Relaxed structures from a DFT study of interstitial O near the interface of amorphous SiO2 on amorphous InGaZnO4

They can include metastable forms and reference structures, such as a clean host or a free molecule. Learned potentials proposed many of the starting structures, and made any amorphous part.

A periodic cell (Ga20In20O151Si35Zn20, charge -2), relaxed in r2SCAN:
246
Lattice="11 0 0 0 11 0 0 0 26.3236" pbc="T T T"
O 4.724 10.239 0.045
O 6.962 4.535 0.169
O 7.568 9.963 0.154
O 6.443 1.911 0.471
O 4.626 4.01 0.463
O 1.602 7.472 0.548
O 2.599 2.393 0.608
Zn 0.525 5.767 0.613
Ga 6.228 0.166 0.712
Zn 9.574 2.107 0.79
O 2.083 10.336 0.757
O 9.651 6.188 0.945
In 5.512 5.859 1.067
O 6.76 7.5 1.18
O 9.999 9.246 1.177
O 0.148 1.934 1.929
Zn 3.063 3.895 1.913
In 8.751 7.689 1.924
Ga 0.983 8.832 1.875
In 1.946 1.02 2.091
O 9.086 3.417 2.207
O 1.167 4.752 2.208
O 6.039 10.789 2.485
O 4.318 5.453 2.75
Zn 4.603 9.406 2.713
Ga 10.84 3.505 2.913
O 2.691 8.504 2.878
O 10.952 7.597 3.059
O 5.982 2.905 3.217
O 0.752 10.358 3.162
Zn 7.843 2.533 3.258
O 3.501 10.952 3.3
O 3.126 2.538 3.386
O 8.164 8.617 3.698
Zn 0.793 5.97 3.817
Zn 3.631 7.029 3.792
Zn 7.41 10.374 3.838
Ga 5.547 4.559 3.869
O 6.989 5.695 3.936
In 4.962 1.276 4.011
O 8.56 0.933 4.155
Ga 2.236 9.927 4.214
O 5.125 8.262 4.27
O 0.609 2.566 4.397
O 10.301 4.763 4.439
In 10.642 0.693 4.646
In 9.955 8.212 4.813
Zn 6.83 7.467 4.87
O 2.368 6.155 4.971
Ga 2.372 2.275 5.11
O 6.16 10.979 5.271
O 1.788 0.493 5.446
In 8.407 4.997 5.357
O 4.75 4.656 5.52
O 7.236 3.263 5.677
O 2.679 9.006 5.727
O 10.495 9.919 5.745
O 4.122 1.934 5.886
O 8.567 7.022 5.894
Zn 5.016 9.367 5.961
Zn 10.849 3.599 6.061
O 0.172 7.104 6.164
In 7.853 1.292 6.317
Ga 3.127 5.007 6.331
O 9.973 1.839 6.39
O 1.872 3.599 6.494
Ga 1.898 7.545 6.522
Ga 5.655 3.622 6.812
O 6.176 7.994 6.949
O 9.434 4.8 7.308
In 1.991 10.512 7.297
O 3.02 6.426 7.48
Ga 9.975 6.655 7.526
O 8.098 10.562 7.492
Ga 4.448 1.055 7.577
O 6.083 1.883 7.622
Zn 9.981 9.922 7.61
O 4.252 10.217 7.566
O 6.583 5.013 7.751
Ga 7.5 8.861 7.872
O 4.038 3.931 7.963
O 1.589 8.655 8.219
O 2.739 1.284 8.303
O 9.202 8.183 8.307
Zn 10.325 1.725 8.353
Ga 2.351 3.077 8.421
Zn 5.632 6.666 8.383
O 0.286 0.027 8.479
O 8.44 2.26 8.53
Ga 7.983 4.082 8.591
O 0.336 6.191 8.817
O 0.539 3.215 8.912
Ga 6.797 1.505 9.417
In 2.264 6.991 9.422
O 4.336 7.675 9.517
O 6.814 9.092 9.593
O 5.037 0.742 9.744
Ga 10.761 4.693 9.677
In 4.741 9.666 9.696
Zn 4.816 4.132 9.85
O 6.597 3.339 9.958
O 8.927 4.92 9.972
Zn 0.899 9.668 9.964
O 3.106 3.096 10.264
O 6.259 6.147 10.48
O 3.443 5.617 10.623
O 2.822 10.143 10.74
In 8.344 9.649 10.848
O 7.659 0.725 10.892
In 3.124 1.162 10.91
O 10.295 10.335 10.871
O 1.359 8.038 11.116
Ga 7.906 5.875 11.239
Ga 4.752 6.774 11.335
O 0.508 5.008 11.358
O 9.752 2.545 11.458
Zn 2.334 4.298 11.542
O 8.962 7.318 11.676
Ga 10.557 0.918 11.806
In 7.72 2.731 11.777
O 1.255 1.606 11.966
O 4.729 8.521 12.074
O 5.712 2.545 12.389
In 0.116 6.926 12.358
Zn 10.566 3.855 12.638
O 7.598 4.685 12.623
In 2.67 8.97 12.702
O 7.537 9.491 12.778
O 3.587 1.132 13.028
O 4.546 5.741 13.11
O 9.912 0.084 13.405
O 2.162 6.893 13.419
Zn 7.884 0.263 13.546
Si 5.08 1.555 13.54
O 2.424 4.19 13.483
Zn 8.491 7.942 13.533
Ga 5.738 9.224 13.526
O 5.907 0.154 13.671
O 10.217 5.518 13.673
O 10.381 8.416 13.709
O 1.354 10.185 13.775
In 5.93 4.234 13.902
Si 3.089 5.646 13.911
In 1.886 2.031 13.975
O 8.19 2.118 14.007
Si 10.813 9.915 14.14
O 10.84 2.701 14.176
O 6.665 7.804 14.427
O 4.063 9.227 14.519
O 5.038 2.546 14.795
Si 9.432 2.549 14.978
Si 9.734 5.45 15.209
O 9.049 4.028 15.547
O 6.328 5.333 15.538
O 3.39 5.667 15.508
O 8.649 6.652 15.464
Si 6.999 6.753 15.636
O 10.355 10.051 15.706
O 2.061 2.004 15.97
Si 4.039 9.694 16.08
O 9.671 1.557 16.235
O 0.025 5.64 16.154
O 5.365 10.592 16.291
O 2.726 10.514 16.516
O 7.884 10.732 16.535
Si 9.482 0.01 16.662
Si 3.586 5.13 17.024
Si 2.454 1.002 17.137
O 4.403 3.761 17.072
O 6.639 7.419 17.065
O 4.198 8.461 17.102
Si 6.494 0.187 17.254
O 6.312 1.792 17.365
Si 0.572 5.471 17.648
O 2.096 4.933 17.656
Si 4.964 2.529 17.918
Si 5.245 7.516 17.886
O 3.784 1.427 17.984
O 4.44 6.126 17.986
O 9.939 10.741 18.183
O 1.284 0.918 18.255
O 0.531 6.964 18.29
O 10.608 4.49 18.512
O 6.406 10.579 18.755
Si 10.932 0.663 19.072
O 10.095 2.022 19.336
O 5.711 8.108 19.331
O 5.37 3.057 19.402
O 2.567 8.107 19.588
Si 1.146 7.338 19.721
Si 10.379 3.533 19.796
Si 5.815 9.636 19.917
O 4.277 9.97 20.327
O 3.163 3.918 20.52
O 1.401 5.969 20.523
O 0.147 8.317 20.533
O 0.268 10.951 20.476
O 0.703 3.47 20.709
Si 4.759 3.804 20.68
O 9.171 4.076 20.74
O 5.277 5.338 20.808
Si 3.305 8.8 20.863
Si 1.815 4.538 21.126
O 6.653 9.821 21.272
Si 0.581 9.649 21.367
O 4.059 7.629 21.7
O 2.153 9.513 21.744
O 5.104 2.977 22.018
Si 5.033 6.377 22.026
Si 8.891 3.883 22.328
O 6.496 6.916 22.376
O 7.67 2.86 22.532
O 1.925 4.774 22.71
O 8.89 7.904 22.77
O 10.795 9.724 22.753
Si 6.722 10.325 22.834
O 6.087 0.805 23.038
O 8.5 5.3 23.039
Si 6.205 2.412 23.059
O 10.241 3.402 23.065
O 8.319 10.483 23.102
Si 7.837 6.777 23.231
O 4.407 5.528 23.272
Si 9.39 9.319 23.402
O 6.048 9.279 23.833
Si 3.002 4.977 23.894
O 5.918 3.043 24.518
O 3.12 3.514 24.582
Si 10.654 3.459 24.646
O 7.542 6.833 24.826
O 0.824 2.372 24.9
O 2.504 6.182 24.861
O 2.952 0.749 24.975
O 2.859 8.959 25.03
O 9.561 9.116 24.985
O 0 4.963 25.178
Si 2.383 2.261 25.346
O 9.261 3.186 25.454
In 6.21 8.421 25.667
In 8.743 5.226 25.755
Si 2.822 7.494 25.769
Si 3.143 10.363 25.839
O 9.631 0.553 26.107
Si 5.946 3.292 26.133
O 4.372 7.298 26.286
Si 9.252 10.059 26.283

A periodic cell (Ga20In20O151Si35Zn20, charge -2), relaxed in r2SCAN:
246
Lattice="11 0 0 0 11 0 0 0 26.3236" pbc="T T T"
O 4.779 10.34 0.028
O 7.614 9.976 0.141
Si 9.307 10.061 0.079
O 9.754 0.552 0.289
O 6.744 1.92 0.378
O 1.55 7.524 0.512
Zn 8.883 2.144 0.624
O 4.652 3.776 0.56
Zn 0.475 5.819 0.577
Ga 6.3 0.193 0.724
O 2.188 2.563 0.728
O 2.133 10.536 0.809
In 5.407 5.793 0.95
O 9.576 6.078 0.976
O 6.685 7.439 1.138
O 9.983 9.068 1.187
In 8.664 7.567 1.972
Ga 0.926 8.733 1.961
O 8.994 3.327 2.104
Zn 2.969 3.9 2.091
In 1.951 1.07 2.236
O 1.063 4.777 2.155
O 6.092 10.841 2.475
O 4.311 5.444 2.707
Zn 4.665 9.482 2.698
Ga 10.641 3.69 2.827
O 2.739 8.575 2.772
O 5.947 2.925 3.139
O 10.954 7.49 3.105
O 0.346 2.034 3.154
O 0.732 10.257 3.161
O 3.575 10.965 3.349
O 3.146 2.481 3.446
Zn 7.822 2.596 3.443
Zn 3.775 7.139 3.604
O 8.162 8.575 3.698
Zn 7.434 10.346 3.837
Ga 5.591 4.574 3.856
O 7.023 5.72 3.944
Zn 0.884 5.886 3.928
O 8.53 0.916 4.11
In 4.987 1.324 4.102
O 5.2 8.337 4.247
Ga 2.277 9.943 4.176
O 10.227 4.652 4.391
In 10.618 0.681 4.587
In 9.976 8.221 4.822
O 2.46 6.645 4.86
Zn 6.863 7.468 4.93
O 1.806 4.182 5.03
O 1.728 0.593 5.322
Ga 2.449 2.382 5.304
O 6.221 10.983 5.28
O 7.24 3.216 5.482
O 4.76 4.711 5.504
In 8.38 4.967 5.468
O 10.109 10.016 5.749
O 2.695 9.188 5.765
Ga 3.034 5.21 5.934
O 8.633 6.986 5.92
O 4.198 1.988 6.016
Zn 5.073 9.413 5.959
O 10.028 1.998 6.137
Zn 0.031 3.768 6.117
O 0.228 7.177 6.174
In 7.949 1.3 6.281
Ga 1.955 7.681 6.533
Ga 5.546 3.547 6.802
O 6.254 8.001 6.929
O 1.55 2.737 6.977
O 9.59 4.794 7.278
In 2.132 10.681 7.285
O 2.882 6.298 7.397
Ga 10.011 6.696 7.52
O 6.256 1.91 7.562
O 6.703 4.914 7.632
O 4.333 10.206 7.573
Zn 9.971 10.045 7.69
O 7.973 10.717 7.836
Ga 4.686 1.002 7.864
Ga 7.508 8.882 7.947
Zn 10.695 1.933 8.098
O 4.157 3.85 8.111
O 1.717 8.722 8.221
Zn 5.685 6.525 8.32
O 9.248 8.272 8.266
O 0.385 0.11 8.363
O 8.712 2.219 8.406
O 2.964 1.193 8.633
Ga 2.478 3.038 8.575
Ga 8.042 3.956 8.584
O 0.288 6.268 8.873
Ga 7.236 1.188 9.274
O 0.696 3.246 9.279
In 2.259 6.979 9.38
O 4.401 7.549 9.414
O 5.413 0.564 9.652
Ga 10.768 4.74 9.728
O 6.878 8.845 9.688
In 4.83 9.538 9.739
O 6.828 3.098 9.886
Zn 5.058 3.887 9.934
O 8.916 4.951 9.902
Zn 1.001 9.649 9.92
O 3.317 3.082 10.447
O 6.131 5.805 10.476
O 3.21 5.721 10.724
O 10.368 10.27 10.744
O 2.956 10.081 10.76
O 7.916 0.572 10.945
In 3.098 1.11 10.936
In 8.472 9.412 10.895
O 1.368 8.056 11.129
Ga 7.854 5.78 11.208
Ga 4.689 6.648 11.302
O 0.458 5.031 11.431
O 9.75 2.554 11.457
Zn 2.276 4.256 11.541
Ga 10.507 0.884 11.669
O 8.886 7.252 11.652
In 7.719 2.622 11.768
O 1.233 1.514 11.927
O 4.761 8.402 12.037
O 5.703 2.485 12.338
In 0.171 6.906 12.39
O 7.609 4.606 12.613
Zn 10.497 3.858 12.659
In 2.693 8.916 12.696
O 7.557 9.383 12.797
O 3.574 1.094 13.046
O 4.527 5.644 13.108
O 9.924 0.037 13.296
Zn 7.898 0.204 13.405
Si 5.086 1.497 13.508
O 2.371 4.146 13.501
O 2.164 6.862 13.456
Ga 5.757 9.146 13.489
O 5.909 0.088 13.577
Zn 8.48 7.821 13.567
O 10.157 5.529 13.686
O 10.354 8.386 13.666
O 1.358 10.125 13.77
In 1.838 1.985 13.932
In 5.942 4.177 13.891
Si 3.07 5.584 13.911
O 8.175 2.044 13.999
Si 10.803 9.89 14.08
O 10.816 2.678 14.173
O 6.625 7.719 14.435
O 4.078 9.192 14.49
O 5.105 2.473 14.776
Si 9.406 2.507 14.963
Si 9.7 5.414 15.221
O 9.017 3.986 15.537
O 3.377 5.629 15.511
O 8.619 6.616 15.501
O 6.318 5.26 15.551
O 10.315 10.037 15.641
Si 6.964 6.689 15.652
O 2.105 1.992 15.921
Si 4.041 9.671 16.048
O 9.655 1.53 16.23
O 0 5.611 16.151
O 5.359 10.581 16.266
O 2.728 10.492 16.488
O 7.873 10.695 16.554
Si 9.468 10.979 16.633
Si 3.559 5.093 17.021
Si 2.465 0.99 17.092
O 4.387 3.73 17.067
O 6.608 7.357 17.082
O 4.191 8.443 17.082
Si 6.481 0.162 17.247
O 6.309 1.768 17.391
Si 0.553 5.46 17.64
O 2.067 4.896 17.656
Si 4.954 2.505 17.919
Si 5.207 7.482 17.882
O 3.78 1.396 17.975
O 4.391 6.099 17.996
O 9.961 10.716 18.149
O 1.274 0.944 18.191
O 0.534 6.96 18.271
O 10.569 4.508 18.514
O 6.38 10.54 18.745
Si 10.935 0.675 19.014
O 10.078 2.021 19.298
O 5.668 8.072 19.334
O 5.334 3.058 19.407
O 2.557 8.096 19.595
Si 1.118 7.356 19.708
Si 10.334 3.531 19.776
Si 5.805 9.598 19.91
O 3.111 3.991 20.444
O 4.282 9.954 20.358
O 0.308 10.993 20.424
O 0.122 8.364 20.491
O 1.318 6.005 20.558
O 0.649 3.49 20.707
Si 4.695 3.821 20.659
O 9.095 4.056 20.699
O 5.265 5.331 20.853
Si 3.29 8.792 20.87
Si 1.765 4.562 21.102
Si 0.576 9.691 21.322
O 6.678 9.757 21.254
O 4.025 7.62 21.725
O 2.134 9.513 21.738
O 4.96 2.98 22.012
Si 5.014 6.384 22.056
Si 8.81 3.929 22.288
O 6.476 6.951 22.389
O 7.537 2.979 22.543
O 1.922 4.744 22.692
O 10.775 9.823 22.694
O 8.89 8.007 22.808
Si 6.708 10.328 22.791
O 6.039 0.8 22.885
Si 6.091 2.401 23.005
O 10.157 3.412 23.01
O 8.511 5.382 22.989
O 8.289 10.564 23.111
Si 7.84 6.856 23.21
O 4.384 5.555 23.322
Si 9.401 9.437 23.407
O 6.046 9.315 23.832
Si 2.923 5.097 23.901
O 5.751 2.88 24.511
Si 10.581 3.459 24.584
O 2.382 6.408 24.699
O 0.764 2.387 24.817
O 2.977 3.743 24.79
O 7.574 6.914 24.811
O 9.676 9.344 24.984
O 3.024 0.976 25.106
O 10.913 4.963 25.145
O 2.845 9.133 25.092
O 9.155 3.188 25.339
Si 2.269 2.412 25.448
In 8.711 5.276 25.667
Si 2.76 7.621 25.721
In 6.189 8.453 25.668
Si 3.174 10.535 25.902
Si 5.948 3.228 26.085
O 4.308 7.298 26.206
O 6.871 4.573 26.268

A periodic cell (Ga20In20O151Si35Zn20, charge -2), relaxed in r2SCAN:
246
Lattice="11 0 0 0 11 0 0 0 26.3236" pbc="T T T"
O 7.617 9.948 0.136
Si 9.311 10.013 0.105
O 9.771 0.496 0.356
O 6.758 1.889 0.381
O 1.538 7.5 0.504
Zn 8.902 2.102 0.621
O 4.659 3.736 0.555
Zn 0.47 5.789 0.613
Ga 6.301 0.162 0.721
O 2.186 2.552 0.723
O 2.171 10.529 0.797
In 5.377 5.771 0.915
O 9.566 6.028 0.994
O 6.648 7.418 1.123
O 9.954 8.982 1.197
In 8.605 7.497 1.974
Ga 0.904 8.643 1.985
O 8.99 3.309 2.091
Zn 2.971 3.874 2.097
In 1.924 1.043 2.215
O 1.074 4.747 2.188
O 6.049 10.787 2.46
O 4.305 5.42 2.682
Zn 4.62 9.428 2.687
Ga 10.637 3.663 2.817
O 2.723 8.506 2.798
O 0.321 1.997 3.141
O 5.925 2.882 3.119
O 10.985 7.397 3.131
O 0.698 10.193 3.126
O 3.54 10.934 3.314
Zn 7.797 2.546 3.392
O 3.091 2.462 3.462
Zn 3.763 7.076 3.672
O 8.158 8.54 3.69
Ga 5.613 4.557 3.803
Zn 7.393 10.296 3.818
O 7.059 5.705 3.868
O 8.482 0.869 4.039
Zn 0.941 5.808 4.021
In 4.938 1.296 4.082
O 5.197 8.306 4.239
Ga 2.244 9.919 4.155
O 10.248 4.599 4.4
In 10.552 0.631 4.543
In 9.99 8.177 4.798
Zn 6.865 7.443 4.907
O 2.509 6.531 4.964
O 1.8 4.138 5.212
O 1.654 0.513 5.269
Ga 2.377 2.313 5.311
O 6.199 10.973 5.272
O 4.812 4.71 5.439
In 8.391 4.932 5.406
O 7.214 3.213 5.475
O 2.728 9.185 5.742
O 10.048 9.976 5.72
O 8.643 6.943 5.891
Zn 5.036 9.402 5.945
O 4.106 1.844 5.994
O 9.917 1.935 6.087
Zn 10.969 3.677 6.123
Ga 3.111 5.082 6.151
O 0.266 7.174 6.182
In 7.872 1.273 6.251
Ga 2.019 7.667 6.511
Ga 5.52 3.566 6.777
O 6.228 7.997 6.898
O 1.366 2.476 6.976
O 9.53 4.775 7.275
In 2.084 10.682 7.26
O 3.183 6.495 7.423
Ga 10.01 6.673 7.488
O 6.169 1.954 7.559
Zn 9.916 10.012 7.65
O 4.315 10.165 7.599
O 3.76 3.956 7.657
O 6.543 4.906 7.705
Ga 4.649 0.965 7.824
O 7.912 10.698 7.83
Zn 5.313 6.543 8.03
Ga 7.47 8.835 7.975
Zn 10.622 1.877 8.078
O 9.224 8.234 8.245
O 1.711 8.724 8.211
O 0.331 0.056 8.366
O 8.66 2.23 8.373
Ga 2.383 3 8.485
O 2.943 1.187 8.631
Ga 7.979 3.984 8.576
O 0.347 6.211 8.794
Ga 7.219 1.187 9.264
O 0.675 3.238 9.278
In 2.269 7.016 9.392
O 4.448 7.549 9.504
O 5.387 0.585 9.649
Ga 10.747 4.741 9.707
O 6.887 8.864 9.727
In 4.84 9.553 9.768
O 6.864 3.071 9.912
O 8.895 4.974 9.888
Zn 0.983 9.664 9.899
O 3.384 3.134 10.349
Zn 5.19 3.809 10.481
O 6.098 5.654 10.726
O 3.158 5.788 10.798
O 2.96 10.104 10.77
O 10.378 10.274 10.789
O 7.906 0.573 10.928
In 3.121 1.142 10.889
In 8.471 9.443 10.927
O 1.355 8.086 11.125
Ga 7.875 5.758 11.261
Ga 4.689 6.678 11.315
O 0.427 5.048 11.412
O 9.792 2.55 11.456
Zn 2.245 4.248 11.473
Ga 10.556 0.89 11.685
O 8.874 7.256 11.686
In 7.778 2.574 11.788
O 1.272 1.557 11.904
O 4.777 8.433 12.061
O 5.696 2.573 12.273
In 0.196 6.92 12.4
Zn 10.475 3.892 12.665
O 7.734 4.55 12.67
In 2.703 8.938 12.686
O 7.583 9.417 12.849
O 3.592 1.172 13.008
O 4.54 5.649 13.144
O 9.955 0.071 13.322
O 5.92 0.153 13.523
Zn 7.927 0.202 13.513
Si 5.102 1.563 13.463
O 2.363 4.161 13.452
O 2.177 6.882 13.464
Ga 5.769 9.182 13.499
Zn 8.503 7.839 13.59
O 10.197 5.559 13.711
O 10.378 8.412 13.669
O 1.385 10.154 13.772
In 1.855 2.03 13.919
In 6.013 4.248 13.912
Si 3.07 5.586 13.903
O 8.192 2.048 14.031
Si 10.832 9.912 14.09
O 10.829 2.705 14.173
O 6.639 7.747 14.457
O 4.096 9.235 14.49
O 5.167 2.53 14.732
Si 9.431 2.529 14.98
Si 9.726 5.438 15.24
O 9.037 4.009 15.549
O 3.349 5.607 15.51
O 8.645 6.643 15.517
O 6.341 5.3 15.594
Si 6.99 6.731 15.68
O 10.344 10.053 15.653
O 2.142 2.012 15.908
Si 4.061 9.699 16.049
O 9.69 1.55 16.243
O 0.024 5.623 16.172
O 5.385 10.607 16.251
O 2.747 10.514 16.497
O 7.898 10.721 16.543
Si 9.497 10.997 16.641
Si 3.567 5.095 17.021
Si 2.481 1.014 17.09
O 4.413 3.741 17.067
O 6.634 7.398 17.108
O 4.214 8.469 17.08
Si 6.503 0.177 17.244
O 6.328 1.781 17.394
O 2.085 4.889 17.68
Si 0.576 5.466 17.66
Si 4.974 2.519 17.926
Si 5.218 7.501 17.886
O 3.796 1.414 17.98
O 4.401 6.118 17.977
O 1.281 0.975 18.18
O 9.977 10.726 18.158
O 0.569 6.968 18.285
O 10.578 4.521 18.525
O 6.395 10.539 18.735
Si 10.954 0.688 19.02
O 10.087 2.027 19.307
O 5.666 8.08 19.346
O 5.36 3.07 19.412
O 2.59 8.111 19.611
Si 1.155 7.363 19.722
Si 10.341 3.538 19.784
Si 5.826 9.605 19.912
O 3.122 3.963 20.438
O 4.311 9.973 20.381
O 0.34 10.997 20.423
O 0.153 8.366 20.504
O 1.362 6.007 20.561
O 0.658 3.495 20.709
Si 4.707 3.821 20.665
O 9.104 4.063 20.707
O 5.251 5.339 20.857
Si 3.318 8.809 20.89
Si 1.786 4.554 21.099
O 6.72 9.757 21.241
Si 0.599 9.698 21.331
O 4.049 7.636 21.747
O 2.157 9.53 21.751
O 4.979 2.98 22.015
Si 5.026 6.387 22.069
Si 8.824 3.924 22.298
O 6.499 6.931 22.389
O 7.551 2.972 22.547
O 1.942 4.726 22.687
O 10.786 9.828 22.695
O 8.908 8.001 22.82
Si 6.731 10.318 22.785
O 6.056 0.788 22.868
Si 6.107 2.387 23.004
O 10.172 3.403 23.013
O 8.53 5.373 23.01
O 8.306 10.557 23.126
Si 7.857 6.85 23.223
O 4.394 5.559 23.334
Si 9.42 9.432 23.421
O 6.06 9.293 23.808
Si 2.929 5.094 23.902
O 5.765 2.85 24.512
Si 10.593 3.436 24.589
O 2.364 6.408 24.677
O 0.78 2.366 24.808
O 2.984 3.745 24.796
O 7.584 6.904 24.821
O 9.703 9.338 24.995
O 3.043 0.975 25.09
O 2.833 9.125 25.076
O 10.918 4.934 25.166
O 9.166 3.147 25.337
Si 2.283 2.404 25.444
In 8.716 5.243 25.667
Si 2.743 7.614 25.706
In 6.178 8.444 25.653
Si 3.188 10.527 25.879
Si 5.961 3.196 26.086
O 4.291 7.286 26.182
O 6.871 4.55 26.262
O 4.799 10.319 26.297

A periodic cell (Ga20In20O151Si35Zn20), relaxed in r2SCAN:
246
Lattice="11 0 0 0 11 0 0 0 26.3236" pbc="T T T"
Si 9.318 10.083 0.115
O 7.628 9.981 0.178
O 6.741 1.907 0.422
O 9.774 0.551 0.462
O 1.549 7.488 0.503
Zn 8.88 2.165 0.629
O 4.66 3.77 0.564
Zn 0.466 5.772 0.561
Ga 6.277 0.17 0.708
O 2.215 2.534 0.701
O 2.164 10.466 0.784
In 5.409 5.806 0.922
O 9.565 6.031 0.961
O 6.65 7.47 1.138
O 9.988 9.026 1.177
In 8.631 7.541 1.902
Ga 0.905 8.687 1.897
Zn 3.014 3.894 1.994
In 1.921 1.033 2.155
O 9.029 3.3 2.183
O 1.072 4.742 2.184
O 5.962 10.765 2.448
O 4.324 5.416 2.689
Zn 4.551 9.38 2.683
O 2.701 8.466 2.835
Ga 10.684 3.635 2.875
O 5.948 2.848 3.136
O 10.95 7.473 3.089
O 0.728 10.223 3.076
O 0.389 1.983 3.191
O 3.476 10.954 3.318
Zn 7.812 2.469 3.387
O 3.074 2.564 3.479
Zn 3.685 7.01 3.743
O 8.141 8.494 3.677
Ga 5.582 4.518 3.8
Zn 7.298 10.197 3.773
O 7.052 5.621 3.919
Zn 0.856 5.93 3.863
O 8.43 0.744 3.99
In 4.976 1.234 4.011
Ga 2.216 9.884 4.16
O 5.142 8.241 4.267
In 10.524 0.497 4.382
O 10.409 4.581 4.505
In 9.937 8.138 4.805
O 2.436 6.178 4.937
Zn 6.825 7.375 4.906
Ga 2.488 2.207 5.221
O 6.132 10.882 5.249
O 1.667 0.542 5.338
In 8.417 4.885 5.403
O 7.22 3.147 5.545
O 4.82 4.623 5.474
O 2.627 9.046 5.708
O 10.418 9.884 5.717
O 9.716 1.871 5.769
O 4.198 1.856 5.924
O 8.591 6.923 5.883
Zn 4.981 9.3 5.987
O 0.201 7.019 6.129
In 7.73 1.133 6.235
O 1.985 3.652 6.319
Ga 3.226 5.053 6.28
Zn 0.061 4.027 6.38
Ga 1.897 7.57 6.542
O 10.815 2.142 6.681
Ga 5.675 3.553 6.777
O 6.202 7.938 6.947
O 9.494 4.818 7.312
In 1.944 10.557 7.251
O 3.04 6.435 7.453
Ga 9.977 6.687 7.524
O 6.13 1.842 7.593
Zn 9.951 9.962 7.612
O 4.219 10.16 7.572
O 8.046 10.553 7.555
Ga 4.493 0.98 7.687
O 6.674 4.93 7.669
Ga 7.482 8.831 7.922
O 4.098 3.955 7.962
O 2.732 1.313 8.226
O 1.594 8.664 8.181
O 9.211 8.2 8.273
O 8.542 2.212 8.415
Zn 5.663 6.587 8.372
O 0.281 0.002 8.512
Ga 2.481 3.104 8.512
Zn 10.424 1.754 8.597
Ga 8.019 4.006 8.616
O 0.356 6.231 8.79
O 0.679 3.325 8.935
Ga 6.902 1.422 9.348
In 2.293 7.006 9.417
O 4.376 7.625 9.498
O 6.834 9.012 9.649
O 5.071 0.705 9.66
Ga 10.805 4.761 9.7
In 4.764 9.613 9.738
O 6.697 3.249 9.921
Zn 4.936 4.117 9.912
O 8.962 4.923 9.939
Zn 0.913 9.655 9.983
O 3.239 3.056 10.307
O 6.221 5.986 10.455
O 3.416 5.604 10.61
O 2.86 10.127 10.742
O 7.694 0.652 10.822
In 8.37 9.589 10.928
O 10.319 10.306 10.907
In 3.17 1.131 10.983
O 1.38 8.029 11.109
Ga 7.905 5.818 11.231
Ga 4.749 6.727 11.334
O 9.77 2.49 11.408
O 0.529 5.009 11.378
Zn 2.354 4.269 11.54
O 8.922 7.292 11.668
In 7.73 2.602 11.805
Ga 10.588 0.881 11.858
O 1.284 1.601 11.961
O 4.762 8.492 12.049
O 5.704 2.489 12.35
In 0.156 6.918 12.387
Zn 10.521 3.847 12.604
O 7.627 4.599 12.588
In 2.7 8.946 12.727
O 7.582 9.472 12.861
O 3.598 1.095 13.074
O 4.572 5.707 13.087
O 9.926 0.063 13.445
O 2.196 6.873 13.408
Si 5.103 1.525 13.546
O 2.451 4.171 13.476
Ga 5.757 9.188 13.533
Zn 8.5 7.874 13.564
O 5.929 0.125 13.664
O 10.208 5.509 13.654
O 10.391 8.391 13.71
Zn 7.908 0.19 13.773
O 1.365 10.155 13.765
In 5.969 4.206 13.896
Si 3.119 5.623 13.908
In 1.899 2.052 13.987
O 8.208 2.094 14.016
O 10.845 2.695 14.129
Si 10.833 9.883 14.161
O 6.627 7.728 14.399
O 4.076 9.21 14.511
O 5.097 2.528 14.787
Si 9.461 2.547 14.973
Si 9.745 5.452 15.201
O 8.642 6.645 15.432
O 9.082 4.022 15.545
O 6.355 5.278 15.546
O 3.422 5.649 15.498
Si 6.987 6.716 15.63
O 10.376 10.018 15.728
O 2.096 2.028 15.969
O 0.033 5.687 16.133
Si 4.047 9.691 16.076
O 9.73 1.548 16.212
O 5.377 10.587 16.273
O 7.897 10.771 16.447
O 2.737 10.524 16.494
Si 9.504 0.009 16.655
Si 3.587 5.115 17.022
O 6.633 7.401 17.047
Si 2.462 1.008 17.132
O 4.395 3.741 17.075
O 4.204 8.461 17.1
Si 6.511 0.184 17.23
O 6.312 1.782 17.386
O 2.086 4.942 17.634
Si 0.577 5.519 17.632
Si 4.963 2.52 17.936
Si 5.244 7.502 17.879
O 3.784 1.413 18.002
O 4.439 6.113 17.982
O 1.259 0.931 18.211
O 9.905 10.774 18.192
O 0.576 7.013 18.271
O 10.581 4.568 18.495
O 6.477 10.53 18.713
Si 10.913 0.719 19.049
O 10.076 2.084 19.29
O 5.727 8.081 19.324
O 5.364 3.072 19.416
O 2.612 8.131 19.592
Si 1.169 7.398 19.708
Si 10.34 3.595 19.762
Si 5.876 9.609 19.89
O 4.356 9.983 20.329
O 3.127 3.991 20.418
O 0.273 0.044 20.464
O 0.178 8.406 20.495
O 1.372 6.041 20.55
O 0.656 3.535 20.687
Si 4.709 3.841 20.66
O 9.113 4.13 20.703
O 5.261 5.358 20.85
Si 3.344 8.843 20.858
Si 1.792 4.584 21.077
O 6.747 9.774 21.233
Si 0.617 9.735 21.329
O 4.066 7.671 21.735
O 2.191 9.597 21.705
O 4.966 3.012 22.026
Si 5.032 6.414 22.052
Si 8.828 3.967 22.286
O 6.508 6.953 22.386
O 7.543 3.034 22.539
O 1.949 4.734 22.672
O 10.843 9.818 22.724
Si 6.768 10.359 22.762
O 6.081 0.824 22.858
O 8.919 8.039 22.855
Si 6.112 2.422 22.995
O 10.163 3.411 23.006
O 8.551 5.407 23.048
O 8.347 10.609 23.087
Si 7.861 6.889 23.223
O 4.402 5.584 23.326
Si 9.447 9.48 23.415
O 6.114 9.342 23.811
Si 2.948 5.077 23.879
O 5.784 2.866 24.523
Si 10.588 3.431 24.575
O 2.377 6.356 24.712
O 0.767 2.356 24.813
O 3.001 3.712 24.763
O 7.569 6.93 24.828
O 9.705 9.439 25.001
O 3.016 0.94 25.079
O 2.834 9.092 25.05
O 10.924 4.929 25.151
O 9.163 3.159 25.341
Si 2.283 2.385 25.406
In 8.715 5.265 25.606
In 6.186 8.467 25.633
Si 2.756 7.588 25.697
Si 3.179 10.492 25.848
Si 5.964 3.217 26.091
O 4.303 7.298 26.198
O 6.893 4.557 26.3
O 4.788 10.313 26.285
